Relaxed structures from a DFT study of the ligand transfer F* + BCl3 → Cl* + BFCl2, which hands Cl to a top Zr atom (originally bonded to 6 F; already with 2 Cl in place of as many F) on β-ZrF4(100)

They can include metastable forms and reference structures, such as a clean host or a free molecule. Learned potentials proposed many of the starting structures, and made any amorphous part.

A slab (Cl2F126Zr32), relaxed in r2SCAN+rVV10 with the first 54 atoms held:
160
Lattice="12.5928 0 0 3.1541 12.1914 0 0 0 30" pbc="T T F"
F 8.293 0.229 6.014
F 3.203 1.425 6
F 3.574 6.325 6.014
F 11.076 7.521 6
F 10.513 4.226 6.604
F 6.764 6.041 6.618
F 5.794 10.322 6.604
F 14.638 12.137 6.618
F 1.495 4.386 6.896
F 9.369 10.482 6.896
F 5.878 0.895 7.079
F 13.751 6.991 7.079
F 4.005 3.724 7.285
F 11.879 9.819 7.285
Zr 4.113 1.719 7.613
Zr 2.83 5.574 7.57
Zr 11.987 7.815 7.613
Zr 10.704 11.67 7.57
F 10.845 2.102 8.087
F 6.126 8.197 8.088
F 8.74 5.354 8.188
F 4.021 11.45 8.188
F 11.486 5.972 8.32
F 6.767 12.068 8.32
F 4.787 5.819 8.4
F 12.66 11.915 8.4
Zr 11.532 0.152 8.48
Zr 10.416 4.125 8.471
Zr 6.812 6.248 8.48
Zr 5.697 10.221 8.471
F 7.436 0.999 9.049
F 2.662 2.151 9
F 2.717 7.094 9.049
F 10.536 8.247 9.001
F 0.376 1.393 9.327
F 5.309 2.244 9.284
F 8.855 3.015 9.265
F 12.305 3.808 9.312
F 6.688 4.335 9.289
F 8.249 7.488 9.327
F 13.182 8.34 9.285
F 4.135 9.111 9.265
F 7.586 9.904 9.312
F 14.561 10.431 9.289
F 2.225 4.56 9.396
F 10.1 10.656 9.396
F 10.72 0.757 10.428
Zr 7.088 2.545 10.386
Zr 1.327 2.974 10.4
F 10.132 5.055 10.414
F 6.001 6.853 10.428
Zr 2.369 8.641 10.386
Zr 9.201 9.069 10.4
F 5.413 11.15 10.414
F 6.212 0.95 11.434
F 1.832 1.196 11.44
F 8.635 1.645 11.51
F 12.27 2.469 11.535
F 3.09 3.341 11.501
F 5.619 3.483 11.541
F 8.026 4.052 11.476
F 13.401 4.659 11.537
F 14.084 7.069 11.467
F 9.706 7.281 11.453
F 3.926 7.73 11.478
F 10.965 9.424 11.494
F 3.313 10.135 11.467
F 8.666 10.735 11.536
F 7.568 8.55 11.57
F 13.493 9.581 11.559
F 12.212 0.089 12.332
Zr 4.661 11.487 12.339
Zr 10.609 1.465 12.361
F 10.286 3.489 12.382
Zr 9.386 5.389 12.351
F 7.499 6.191 12.38
Zr 5.886 7.564 12.371
F 5.578 9.586 12.383
F 5.11 5.685 12.757
F 11.393 5.683 12.794
F 6.671 11.78 12.76
F 12.961 11.794 12.783
F 4.618 1.79 13.137
F 2.71 5.199 13.117
F 10.557 11.259 13.113
Zr 8.677 12.077 13.147
Zr 4.306 3.824 13.164
Zr 13.412 5.993 13.18
F 12.482 7.882 13.192
Zr 12.174 9.907 13.174
F 1.521 0.678 13.934
F 6.928 1.242 13.957
F 9.338 1.822 14.037
F 11.838 1.881 13.992
F 6.23 3.626 14.048
F 13.128 4.052 13.992
F 9.377 6.736 13.978
F 2.166 7.352 14.035
F 4.557 7.898 13.958
F 10.52 8.915 14.042
F 3.914 10.451 14.025
F 2.701 2.855 14.073
F 8.656 4.311 14.072
F 7.087 7.958 14.097
F 14.104 9.76 14.078
F 8.364 10.144 14.054
F 4.856 0.202 15.073
Zr 0.982 2.321 15.117
Zr 7.797 2.702 15.115
F 4.184 4.645 15.099
Zr 8.852 8.398 15.148
F 11.999 10.659 15.094
F 12.735 6.25 15.158
Zr 3.112 8.857 15.157
F 12.685 0.698 16.094
F 4.931 9.243 16.082
F 8.254 0.896 16.199
F 2.574 1.446 16.212
F 6.084 2.169 16.219
F 12.011 3.14 16.194
F 1.841 3.92 16.25
F 8.143 6.754 16.245
F 3.509 7.064 16.216
F 10.532 7.467 16.249
F 13.918 8.372 16.249
F 9.761 9.934 16.276
F 9.425 3.135 16.393
F 7.262 4.281 16.41
F 7.452 9.117 16.508
F 2.78 10.358 16.548
Zr 4.473 1.103 17.032
Zr 3.339 5.134 17.036
Zr 12.414 7.25 17.087
Zr 11.224 11.205 17.055
F 13.305 11.449 17.124
F 6.716 11.454 17.103
F 5.372 5.731 17.237
F 4.1 3.187 17.268
F 14.136 6.106 17.445
F 11.897 9.259 17.423
F 9.344 12.118 17.384
F 11.67 5.282 17.466
F 10.547 1.447 17.929
Zr 10.82 3.48 17.903
Zr 7.298 5.719 17.875
Zr 5.951 9.644 17.943
Zr 15.156 12.014 17.89
F 9.21 4.989 18.107
F 4.471 11.24 18.171
F 6.933 7.604 18.453
F 4.49 8.618 18.614
Cl 13.088 2.081 18.708
F 4.327 1.124 18.897
F 3.449 5.119 18.906
F 11.349 11.443 18.912
F 12.291 7.271 18.963
F 6.862 4.778 19.443
F 6.91 10.131 19.488
F 10.608 3.541 19.764
Cl 14.565 11.188 19.977

A slab (BCl5F126Zr32), relaxed in r2SCAN+rVV10 with the first 54 atoms held:
164
Lattice="12.5928 0 0 3.1541 12.1914 0 0 0 30" pbc="T T F"
F 8.293 0.229 6.013
F 3.203 1.425 6
F 3.574 6.325 6.014
F 11.076 7.521 6
F 10.513 4.226 6.604
F 6.764 6.041 6.618
F 5.794 10.322 6.604
F 14.638 12.137 6.618
F 1.495 4.386 6.896
F 9.369 10.482 6.896
F 5.878 0.895 7.079
F 13.751 6.991 7.079
F 4.005 3.724 7.285
F 11.879 9.819 7.285
Zr 4.113 1.719 7.613
Zr 2.83 5.574 7.57
Zr 11.987 7.815 7.613
Zr 10.704 11.67 7.57
F 10.845 2.102 8.087
F 6.126 8.197 8.088
F 8.74 5.354 8.188
F 4.021 11.45 8.188
F 11.486 5.972 8.32
F 6.767 12.068 8.32
F 4.787 5.819 8.4
F 12.66 11.915 8.4
Zr 11.532 0.152 8.48
Zr 10.416 4.125 8.471
Zr 6.812 6.248 8.48
Zr 5.697 10.221 8.471
F 7.436 0.999 9.049
F 2.662 2.151 9
F 2.717 7.094 9.049
F 10.536 8.247 9.001
F 0.376 1.393 9.327
F 5.309 2.244 9.284
F 8.855 3.015 9.265
F 12.305 3.808 9.312
F 6.688 4.335 9.289
F 8.249 7.488 9.327
F 13.182 8.34 9.285
F 4.135 9.111 9.265
F 7.586 9.904 9.312
F 14.561 10.431 9.289
F 2.225 4.56 9.396
F 10.1 10.656 9.396
F 10.72 0.757 10.428
Zr 7.088 2.545 10.386
Zr 1.327 2.974 10.4
F 10.132 5.055 10.414
F 6.001 6.853 10.428
Zr 2.369 8.641 10.386
Zr 9.201 9.069 10.4
F 5.413 11.15 10.414
F 6.205 0.956 11.442
F 14.086 7.037 11.426
F 9.709 7.284 11.443
F 1.831 1.193 11.456
F 8.639 1.646 11.495
F 3.087 3.341 11.501
F 8.027 4.058 11.458
F 13.388 4.633 11.55
F 3.92 7.743 11.494
F 10.953 9.437 11.51
F 13.494 9.58 11.545
F 3.309 10.156 11.456
F 8.666 10.747 11.532
F 12.28 2.458 11.565
F 5.619 3.466 11.56
F 7.569 8.552 11.565
Zr 9.382 5.393 12.34
Zr 4.663 11.484 12.344
F 12.211 0.099 12.373
Zr 10.606 1.468 12.368
F 10.288 3.489 12.384
F 7.493 6.192 12.369
Zr 5.892 7.556 12.365
F 5.576 9.577 12.373
F 5.08 5.678 12.742
F 12.96 11.791 12.742
F 11.386 5.673 12.78
F 6.666 11.776 12.788
F 2.68 5.169 13.149
F 12.474 7.882 13.108
F 10.564 11.268 13.134
F 4.6 1.786 13.175
Zr 4.291 3.811 13.183
Zr 13.397 5.99 13.151
Zr 12.186 9.919 13.176
Zr 8.687 12.084 13.155
F 2.193 7.369 13.925
F 1.487 0.643 13.988
F 6.918 1.267 13.955
F 9.308 1.813 13.995
F 8.614 4.355 14.018
F 9.399 6.776 13.956
F 4.602 7.866 13.984
F 8.387 10.12 14.009
F 3.914 10.406 14.003
F 11.802 1.862 14.091
F 2.64 2.834 14.063
F 6.221 3.665 14.06
F 13.071 4.054 14.082
F 7.095 7.96 14.076
F 10.596 8.945 14.11
F 14.089 9.736 14.054
F 4.883 0.157 15.095
Zr 7.811 2.744 15.119
F 4.154 4.592 15.121
F 12.744 6.336 15.079
Zr 8.859 8.413 15.134
Zr 3.112 8.8 15.104
F 12.072 10.786 15.102
Zr 0.955 2.291 15.163
F 4.851 9.245 16.149
F 8.223 0.998 16.223
F 2.6 1.452 16.229
F 6.025 2.198 16.168
F 9.547 3.274 16.15
F 8.088 6.754 16.208
F 3.475 7.003 16.169
F 13.961 8.308 16.212
F 9.754 10.047 16.239
F 0.19 0.667 16.293
F 1.843 3.87 16.296
F 10.452 7.605 16.28
F 15.234 10.375 16.38
F 12.111 3.011 16.522
F 7.296 4.231 16.508
F 7.452 9.133 16.461
Zr 4.485 1.108 17.042
F 11.426 5.409 17.045
Zr 12.37 7.256 17.032
Zr 11.226 11.271 17.035
Zr 3.313 5.122 17.059
F 6.74 11.439 17.121
F 5.356 5.752 17.203
F 13.291 11.924 17.24
F 4.1 3.201 17.347
F 12.006 9.341 17.281
F 14.054 6.055 17.428
F 9.373 12.186 17.447
Zr 7.266 5.747 17.889
Zr 15.19 11.701 17.939
Zr 10.72 3.631 17.957
Zr 6.031 9.589 17.959
F 9.169 5.121 18.215
F 4.517 11.117 18.21
F 7.044 7.664 18.457
F 9.356 2.444 18.598
F 4.602 8.517 18.636
F 4.237 1.11 18.902
F 3.432 5.202 18.925
F 12.15 7.26 18.892
F 11.333 11.274 18.903
Cl 12.214 1.612 19.157
F 11.456 4.403 19.509
F 6.733 4.94 19.495
F 6.919 10.161 19.517
Cl 14.464 10.239 19.596
Cl 6.791 1.73 20.534
B 8.373 1.976 21.216
Cl 9.409 0.613 21.528
Cl 8.911 3.579 21.639

A slab (BCl5F126Zr32), relaxed in r2SCAN+rVV10 with the first 54 atoms held:
164
Lattice="12.5928 0 0 3.1541 12.1914 0 0 0 30" pbc="T T F"
F 8.293 0.229 6.013
F 3.203 1.425 6
F 3.574 6.325 6.014
F 11.076 7.521 6
F 10.513 4.226 6.604
F 6.764 6.041 6.618
F 5.794 10.322 6.604
F 14.638 12.137 6.618
F 1.495 4.386 6.896
F 9.369 10.482 6.896
F 5.878 0.895 7.079
F 13.751 6.991 7.079
F 4.005 3.724 7.285
F 11.879 9.819 7.285
Zr 4.113 1.719 7.613
Zr 2.83 5.574 7.57
Zr 11.987 7.815 7.613
Zr 10.704 11.67 7.57
F 10.845 2.102 8.087
F 6.126 8.197 8.088
F 8.74 5.354 8.188
F 4.021 11.45 8.188
F 11.486 5.972 8.32
F 6.767 12.068 8.32
F 4.787 5.819 8.4
F 12.66 11.915 8.4
Zr 11.532 0.152 8.48
Zr 10.416 4.125 8.471
Zr 6.812 6.248 8.48
Zr 5.697 10.221 8.471
F 7.436 0.999 9.049
F 2.662 2.151 9
F 2.717 7.094 9.049
F 10.536 8.247 9.001
F 0.376 1.393 9.327
F 5.309 2.244 9.284
F 8.855 3.015 9.265
F 12.305 3.808 9.312
F 6.688 4.335 9.289
F 8.249 7.488 9.327
F 13.182 8.34 9.285
F 4.135 9.111 9.265
F 7.586 9.904 9.312
F 14.561 10.431 9.289
F 2.225 4.56 9.396
F 10.1 10.656 9.396
F 10.72 0.757 10.428
Zr 7.088 2.545 10.386
Zr 1.327 2.974 10.4
F 10.132 5.055 10.414
F 6.001 6.853 10.428
Zr 2.369 8.641 10.386
Zr 9.201 9.069 10.4
F 5.413 11.15 10.414
F 6.204 0.95 11.428
F 1.83 1.195 11.441
F 8.633 1.641 11.506
F 12.27 2.469 11.536
F 3.09 3.34 11.503
F 5.617 3.48 11.545
F 8.026 4.05 11.477
F 13.399 4.659 11.54
F 14.093 7.069 11.474
F 9.707 7.283 11.454
F 3.929 7.732 11.477
F 10.966 9.428 11.495
F 3.313 10.136 11.467
F 8.67 10.738 11.53
F 7.567 8.552 11.571
F 13.493 9.583 11.555
F 12.212 0.089 12.334
Zr 9.385 5.391 12.348
Zr 4.66 11.484 12.342
Zr 10.608 1.466 12.359
F 10.286 3.49 12.378
F 7.498 6.191 12.372
Zr 5.885 7.563 12.371
F 5.578 9.585 12.389
F 5.106 5.687 12.759
F 11.39 5.685 12.795
F 6.672 11.782 12.758
F 12.964 11.792 12.786
F 2.709 5.196 13.119
F 10.559 11.259 13.127
Zr 8.68 12.079 13.142
F 4.615 1.792 13.151
Zr 4.303 3.824 13.169
Zr 13.41 5.99 13.183
F 12.49 7.88 13.185
Zr 12.179 9.905 13.174
F 1.519 0.675 13.935
F 6.929 1.261 13.928
F 9.334 1.827 14.025
F 11.835 1.884 13.992
F 6.233 3.649 14.04
F 13.121 4.056 14.002
F 9.367 6.737 13.981
F 4.548 7.893 13.958
F 10.531 8.91 14.04
F 8.367 10.131 14.026
F 3.911 10.445 14.03
F 2.69 2.858 14.07
F 8.656 4.319 14.066
F 2.165 7.326 14.068
F 7.079 7.946 14.099
F 14.112 9.739 14.076
F 4.869 0.181 15.072
Zr 0.976 2.315 15.119
Zr 7.792 2.712 15.104
F 4.181 4.635 15.118
Zr 8.851 8.408 15.139
F 12.019 10.652 15.095
F 12.711 6.255 15.155
Zr 3.115 8.846 15.168
F 12.68 0.69 16.089
F 4.937 9.237 16.076
F 8.244 0.89 16.171
F 2.578 1.441 16.2
F 6.058 2.174 16.167
F 12.008 3.127 16.209
F 3.548 7.045 16.249
F 1.834 3.91 16.257
F 8.136 6.774 16.275
F 10.518 7.472 16.251
F 13.931 8.36 16.263
F 9.777 9.948 16.253
F 9.431 3.132 16.357
F 7.262 4.288 16.419
F 7.464 9.167 16.463
F 2.783 10.354 16.555
Zr 4.479 1.1 17.025
Zr 11.23 11.206 17.047
Zr 3.32 5.113 17.057
Zr 12.403 7.246 17.081
F 6.709 11.464 17.099
F 13.303 11.456 17.138
F 4.091 3.166 17.286
F 5.357 5.62 17.386
F 14.127 6.107 17.433
F 11.903 9.256 17.405
F 9.347 12.116 17.37
F 11.669 5.272 17.45
F 10.559 1.448 17.937
Zr 10.797 3.481 17.9
Zr 7.313 5.745 17.889
Zr 5.947 9.655 17.931
Zr 15.165 12.017 17.895
F 9.224 5 18.07
F 4.478 11.269 18.167
F 6.86 7.663 18.334
F 4.455 8.684 18.622
Cl 13.102 2.064 18.711
F 4.355 1.104 18.898
Cl 7.595 2.402 18.912
F 3.344 5.047 18.933
F 11.318 11.379 18.918
F 12.268 7.263 18.957
F 6.92 10.135 19.474
F 7.105 5.341 19.715
F 10.673 3.618 19.768
Cl 14.568 11.183 19.983
B 7.442 2.182 20.678
Cl 5.981 2.685 21.431
Cl 8.757 1.461 21.517

A slab (BCl5F126Zr32), relaxed in r2SCAN+rVV10 with the first 54 atoms held:
164
Lattice="12.5928 0 0 3.1541 12.1914 0 0 0 30" pbc="T T F"
F 8.293 0.229 6.013
F 3.203 1.425 6
F 3.574 6.325 6.014
F 11.076 7.521 6
F 10.513 4.226 6.604
F 6.764 6.041 6.618
F 5.794 10.322 6.604
F 14.638 12.137 6.618
F 1.495 4.386 6.896
F 9.369 10.482 6.896
F 5.878 0.895 7.079
F 13.751 6.991 7.079
F 4.005 3.724 7.285
F 11.879 9.819 7.285
Zr 4.113 1.719 7.613
Zr 2.83 5.574 7.57
Zr 11.987 7.815 7.613
Zr 10.704 11.67 7.57
F 10.845 2.102 8.087
F 6.126 8.197 8.088
F 8.74 5.354 8.188
F 4.021 11.45 8.188
F 11.486 5.972 8.32
F 6.767 12.068 8.32
F 4.787 5.819 8.4
F 12.66 11.915 8.4
Zr 11.532 0.152 8.48
Zr 10.416 4.125 8.471
Zr 6.812 6.248 8.48
Zr 5.697 10.221 8.471
F 7.436 0.999 9.049
F 2.662 2.151 9
F 2.717 7.094 9.049
F 10.536 8.247 9.001
F 0.376 1.393 9.327
F 5.309 2.244 9.284
F 8.855 3.015 9.265
F 12.305 3.808 9.312
F 6.688 4.335 9.289
F 8.249 7.488 9.327
F 13.182 8.34 9.285
F 4.135 9.111 9.265
F 7.586 9.904 9.312
F 14.561 10.431 9.289
F 2.225 4.56 9.396
F 10.1 10.656 9.396
F 10.72 0.757 10.428
Zr 7.088 2.545 10.386
Zr 1.327 2.974 10.4
F 10.132 5.055 10.414
F 6.001 6.853 10.428
Zr 2.369 8.641 10.386
Zr 9.201 9.069 10.4
F 5.413 11.15 10.414
F 6.209 0.951 11.431
F 1.836 1.201 11.442
F 8.634 1.644 11.51
F 12.269 2.469 11.532
F 3.097 3.352 11.494
F 5.622 3.488 11.542
F 8.029 4.049 11.476
F 13.407 4.655 11.546
F 14.074 7.073 11.469
F 9.709 7.285 11.451
F 3.926 7.726 11.481
F 10.981 9.435 11.469
F 3.318 10.127 11.471
F 8.671 10.728 11.545
F 7.566 8.549 11.572
F 13.5 9.584 11.562
F 12.219 0.085 12.314
Zr 9.386 5.39 12.347
Zr 4.662 11.483 12.34
Zr 10.611 1.465 12.357
F 10.29 3.49 12.384
F 7.494 6.187 12.371
Zr 5.884 7.564 12.375
F 5.58 9.585 12.392
F 5.107 5.686 12.766
F 11.393 5.69 12.792
F 6.675 11.783 12.751
F 12.97 11.797 12.79
F 4.615 1.792 13.127
F 2.707 5.201 13.138
F 10.567 11.284 13.101
Zr 8.677 12.082 13.147
Zr 4.303 3.823 13.158
Zr 13.408 5.998 13.191
F 12.472 7.892 13.211
Zr 12.172 9.912 13.165
F 1.532 0.668 13.933
F 6.923 1.253 13.959
F 9.339 1.825 14.035
F 11.847 1.852 13.98
F 2.692 2.853 14.05
F 13.115 4.046 13.996
F 9.365 6.732 13.967
F 2.176 7.375 14.005
F 4.564 7.899 13.974
F 10.465 8.949 13.95
F 3.914 10.448 14.038
F 6.224 3.625 14.051
F 8.655 4.308 14.066
F 7.096 7.95 14.101
F 14.102 9.777 14.085
F 8.346 10.176 14.075
F 4.862 0.233 15.077
Zr 0.987 2.311 15.107
Zr 7.799 2.703 15.111
F 4.183 4.623 15.113
Zr 8.869 8.41 15.13
F 11.986 10.63 15.1
F 12.771 6.259 15.16
Zr 3.093 8.856 15.164
F 12.722 0.662 16.088
F 10.641 7.517 16.076
F 4.908 9.212 16.116
F 8.255 0.876 16.185
F 2.603 1.459 16.196
F 11.983 3.066 16.158
F 1.844 3.907 16.237
F 3.479 7.036 16.22
F 13.915 8.357 16.244
F 6.098 2.19 16.254
F 8.249 6.782 16.297
F 9.781 9.911 16.292
F 9.408 3.118 16.396
F 7.274 4.32 16.377
F 7.447 9.124 16.479
F 2.777 10.341 16.589
Zr 4.485 1.106 17.038
Zr 3.334 5.125 17.028
Zr 12.379 7.232 17.13
Zr 11.239 11.197 17.064
F 6.712 11.464 17.097
F 5.381 5.723 17.24
F 13.322 11.451 17.156
F 4.095 3.198 17.321
F 11.71 5.205 17.315
F 14.082 6.041 17.449
F 9.347 12.105 17.376
F 11.95 9.276 17.455
F 10.572 1.455 17.918
Zr 10.83 3.481 17.883
Zr 7.318 5.728 17.864
Zr 5.976 9.643 17.939
Zr 15.183 12.032 17.888
F 9.221 4.955 18.106
F 4.479 11.229 18.194
F 6.944 7.612 18.433
Cl 0.549 2.115 18.65
F 11.379 7.172 18.744
F 4.543 8.623 18.68
F 4.341 1.112 18.905
F 3.449 5.222 18.912
F 11.359 11.472 18.919
Cl 14.118 8.163 19.433
F 6.89 4.826 19.457
F 6.969 10.138 19.463
F 10.69 3.565 19.755
Cl 14.617 11.468 20.075
Cl 13.322 5.474 20.612
B 1.78 6.848 20.598
Cl 3.045 7.047 21.751

A slab (Cl3F125Zr32), relaxed in r2SCAN+rVV10 with the first 54 atoms held:
160
Lattice="12.5928 0 0 3.1541 12.1914 0 0 0 30" pbc="T T F"
F 8.293 0.229 6.014
F 3.203 1.425 6
F 3.574 6.325 6.014
F 11.076 7.521 6
F 10.513 4.226 6.604
F 6.764 6.041 6.618
F 5.794 10.322 6.604
F 14.638 12.137 6.618
F 1.495 4.386 6.896
F 9.369 10.482 6.896
F 5.878 0.895 7.079
F 13.751 6.991 7.079
F 4.005 3.724 7.285
F 11.879 9.819 7.285
Zr 4.113 1.719 7.613
Zr 2.83 5.574 7.57
Zr 11.987 7.815 7.613
Zr 10.704 11.67 7.57
F 10.845 2.102 8.087
F 6.126 8.197 8.088
F 8.74 5.354 8.188
F 4.021 11.45 8.188
F 11.486 5.972 8.32
F 6.767 12.068 8.32
F 4.787 5.819 8.4
F 12.66 11.915 8.4
Zr 11.532 0.152 8.48
Zr 10.416 4.125 8.471
Zr 6.812 6.248 8.48
Zr 5.697 10.221 8.471
F 7.436 0.999 9.049
F 2.662 2.151 9
F 2.717 7.094 9.049
F 10.536 8.247 9.001
F 0.376 1.393 9.327
F 5.309 2.244 9.284
F 8.855 3.015 9.265
F 12.305 3.808 9.312
F 6.688 4.335 9.289
F 8.249 7.488 9.327
F 13.182 8.34 9.285
F 4.135 9.111 9.265
F 7.586 9.904 9.312
F 14.561 10.431 9.289
F 2.225 4.56 9.396
F 10.1 10.656 9.396
F 10.72 0.757 10.428
Zr 7.088 2.545 10.386
Zr 1.327 2.974 10.4
F 10.132 5.055 10.414
F 6.001 6.853 10.428
Zr 2.369 8.641 10.386
Zr 9.201 9.069 10.4
F 5.413 11.15 10.414
F 6.203 0.949 11.43
F 14.083 7.041 11.431
F 9.71 7.287 11.445
F 1.83 1.191 11.454
F 8.639 1.646 11.493
F 3.085 3.337 11.503
F 8.028 4.057 11.459
F 13.384 4.635 11.546
F 3.917 7.741 11.493
F 10.955 9.446 11.51
F 13.491 9.58 11.543
F 3.308 10.155 11.459
F 8.671 10.743 11.538
F 12.281 2.457 11.565
F 5.622 3.465 11.565
F 7.568 8.552 11.562
Zr 9.382 5.392 12.341
Zr 4.663 11.485 12.346
F 12.21 0.097 12.376
Zr 10.607 1.468 12.369
F 10.292 3.491 12.382
F 7.492 6.191 12.369
Zr 5.89 7.555 12.363
F 5.572 9.575 12.369
F 5.079 5.679 12.738
F 12.96 11.79 12.75
F 11.386 5.679 12.778
F 6.664 11.771 12.791
F 2.679 5.164 13.134
F 12.483 7.884 13.126
F 4.588 1.784 13.157
Zr 4.29 3.813 13.186
Zr 13.398 5.986 13.151
Zr 12.188 9.916 13.177
F 10.565 11.275 13.161
Zr 8.687 12.089 13.151
F 6.909 1.299 13.918
F 2.198 7.351 13.941
F 1.491 0.656 13.984
F 9.311 1.819 13.988
F 8.614 4.345 14.02
F 9.39 6.765 13.958
F 4.6 7.866 13.983
F 14.114 9.735 14.038
F 8.377 10.132 14.017
F 3.927 10.415 14.013
F 11.802 1.864 14.091
F 2.655 2.84 14.091
F 6.205 3.671 14.077
F 13.078 4.047 14.077
F 7.093 7.967 14.07
F 10.574 8.937 14.08
F 4.893 0.178 15.094
Zr 7.809 2.737 15.117
F 4.143 4.625 15.119
F 12.741 6.32 15.079
Zr 8.856 8.416 15.126
Zr 3.115 8.801 15.105
F 12.088 10.725 15.111
Zr 0.952 2.291 15.171
F 8.217 0.936 16.139
F 4.862 9.253 16.139
F 2.59 1.45 16.249
F 6.052 2.197 16.188
F 9.542 3.239 16.174
F 8.075 6.771 16.201
F 3.484 7.022 16.194
F 13.945 8.307 16.193
F 9.765 10.034 16.234
F 0.179 0.655 16.277
F 1.831 3.872 16.309
F 10.457 7.593 16.263
F 15.237 10.349 16.413
F 12.09 2.998 16.523
F 7.306 4.257 16.481
F 7.458 9.146 16.461
Zr 4.49 1.111 17.045
F 11.446 5.38 17.036
Zr 12.366 7.249 17.026
Zr 11.229 11.256 17.041
Zr 3.309 5.124 17.058
F 6.743 11.447 17.127
F 5.352 5.736 17.237
F 13.293 11.903 17.229
F 4.104 3.202 17.323
F 12.003 9.326 17.306
F 14.057 6.064 17.426
F 9.38 12.176 17.44
Zr 7.276 5.749 17.884
Zr 15.194 11.712 17.941
Zr 10.707 3.643 17.971
Zr 6.03 9.593 17.954
F 9.212 5.202 18.16
F 4.517 11.127 18.211
F 7.027 7.665 18.448
F 4.589 8.534 18.63
F 4.282 1.123 18.906
Cl 8.962 2.312 18.939
F 3.411 5.174 18.927
F 12.131 7.231 18.883
F 11.316 11.253 18.912
Cl 12.254 1.648 19.126
F 11.449 4.422 19.509
F 6.817 4.942 19.513
F 6.916 10.164 19.513
Cl 14.453 10.342 19.664
